Relaxed point defects in Zn23Be2S24 (P1)

Each is one defect in a periodic cell, named by the atoms that it adds and removes. Nearby atoms may have rearranged, and its site needn't be the most stable one. Unless it was free, the lattice is the bulk crystal's, which may come from another functional.

One Zn vacancy (Be6S72Zn68), relaxed in r2SCAN:
146
Lattice="-11.2966 0.0193 0.0419 -13.1096 -5.3619 -15.2751 -13.1481 -16.404 0.0467" pbc="T T T"
S -30.05 -15.197 -15.204
S -26.287 -15.239 -15.209
S -22.517 -15.211 -15.226
S -28.162 -11.899 -15.213
S -24.395 -11.905 -15.224
S -20.625 -11.902 -15.238
S -26.266 -8.513 -15.089
S -22.515 -8.51 -15.095
S -18.74 -8.521 -15.114
Zn -32.678 -20.831 -14.767
Zn -29.044 -20.792 -14.791
Zn -26.223 -17.539 -14.592
Zn -22.585 -17.487 -14.604
Zn -30.059 -17.447 -14.553
Zn -24.407 -14.144 -14.464
Zn -20.636 -14.133 -14.473
Zn -18.74 -10.84 -14.465
Zn -28.154 -14.133 -14.45
Zn -26.278 -10.85 -14.437
Zn -22.506 -10.85 -14.449
Be -16.863 -7.978 -14.295
Be -20.62 -7.942 -14.277
Be -24.392 -8.083 -14.207
S -28.253 -20.764 -12.474
S -24.442 -20.779 -12.442
S -32.023 -20.747 -12.423
S -24.423 -7.619 -12.267
S -20.673 -7.627 -12.297
S -16.905 -7.631 -12.32
S -30.08 -17.457 -12.216
S -26.314 -17.481 -12.243
S -22.548 -17.484 -12.246
S -24.423 -14.181 -12.152
S -20.654 -14.183 -12.163
S -18.77 -10.902 -12.164
S -28.185 -14.171 -12.14
S -26.301 -10.887 -12.135
S -22.538 -10.896 -12.147
Zn -26.274 -19.717 -11.596
Zn -18.802 -6.444 -11.557
Zn -15.031 -6.45 -11.576
Zn -30.111 -19.679 -11.548
Zn -22.639 -19.709 -11.535
Zn -22.542 -6.388 -11.505
Zn -28.181 -16.396 -11.418
Zn -24.428 -16.411 -11.431
Zn -20.676 -16.407 -11.438
Zn -26.3 -13.099 -11.368
Zn -22.538 -13.109 -11.38
Zn -18.767 -13.111 -11.393
Zn -24.417 -9.797 -11.369
Zn -20.651 -9.801 -11.395
Zn -16.888 -9.811 -11.407
S -18.784 -6.51 -9.222
S -15.016 -6.511 -9.24
S -11.249 -6.536 -9.215
S -16.928 -3.239 -9.233
S -13.16 -3.243 -9.245
S -9.38 -3.241 -9.215
S -28.193 -16.357 -9.083
S -24.428 -16.365 -9.09
S -20.659 -16.366 -9.101
S -26.311 -13.08 -9.062
S -22.544 -13.091 -9.073
S -18.775 -13.094 -9.088
S -20.66 -9.794 -9.103
S -16.894 -9.792 -9.117
S -13.129 -9.799 -9.126
Zn -28.181 -18.56 -8.354
Zn -18.778 -8.673 -8.362
Zn -15.01 -8.673 -8.377
Zn -16.899 -5.402 -8.419
Zn -13.128 -5.401 -8.43
Zn -9.367 -5.413 -8.435
Zn -24.42 -18.565 -8.344
Zn -20.642 -18.559 -8.347
Zn -26.308 -15.273 -8.274
Zn -22.543 -15.285 -8.277
Zn -18.772 -15.285 -8.291
Zn -24.424 -11.979 -8.321
Zn -20.656 -11.992 -8.321
Zn -16.893 -11.991 -8.333
Zn -22.536 -8.675 -8.335
S -13.134 -11.975 -6.061
S -15.017 -8.714 -6.06
S -11.247 -8.726 -6.065
S -16.897 -5.41 -6.081
S -13.129 -5.415 -6.09
S -9.357 -5.42 -6.096
S -24.374 -18.509 -5.981
S -20.591 -18.52 -5.992
S -18.775 -15.251 -5.967
S -20.663 -11.997 -6.02
S -16.9 -11.998 -6.031
S -18.782 -8.715 -6.047
S -15.022 -2.121 -6.05
S -26.311 -15.236 -5.944
S -22.541 -15.242 -5.944
Zn -15.023 -10.911 -5.257
Zn -16.899 -7.6 -5.307
Zn -13.129 -7.607 -5.316
Zn -9.361 -7.612 -5.329
Zn -15.01 -4.304 -5.288
Zn -11.242 -4.305 -5.312
Zn -7.474 -4.309 -5.307
Zn -26.295 -17.431 -5.191
Zn -22.454 -17.423 -5.156
Zn -24.43 -14.106 -5.175
Zn -22.533 -10.901 -5.228
Zn -18.782 -10.914 -5.242
Zn -18.706 -17.407 -5.121
Zn -20.648 -14.154 -5.115
Zn -16.899 -14.161 -5.137
S -11.259 -11.059 -2.964
S -16.909 -7.659 -2.991
S -13.143 -7.678 -3
S -9.371 -7.672 -3.014
S -11.239 -4.312 -2.96
S -7.477 -4.295 -2.96
S -13.149 -13.985 -2.882
S -15.034 -11.059 -2.941
S -18.797 -11.045 -2.928
S -15.012 -4.299 -2.941
S -26.282 -17.349 -2.83
S -22.37 -17.319 -2.767
S -18.644 -17.324 -2.79
S -20.657 -14.022 -2.814
S -16.929 -14.03 -2.83
Zn -24.335 -16.206 -2.607
Zn -9.38 -9.903 -2.253
Zn -11.256 -6.554 -2.27
Zn -15.02 -6.538 -2.26
Zn -7.489 -6.538 -2.285
Be -18.817 -13.06 -2.173
Be -15.114 -13.068 -2.19
Zn -16.915 -9.889 -2.234
Zn -13.139 -9.912 -2.234
Zn -13.114 -3.165 -2.224
Zn -9.372 -3.154 -2.223
Zn -5.587 -3.128 -2.243
Be -22.503 -13.039 -2.124
Zn -16.82 -16.186 -1.682
Zn -20.446 -16.16 -1.646
S -18.838 -13.157 -0.078
S -15.077 -13.191 -0.104
S -11.282 -13.245 -0.136
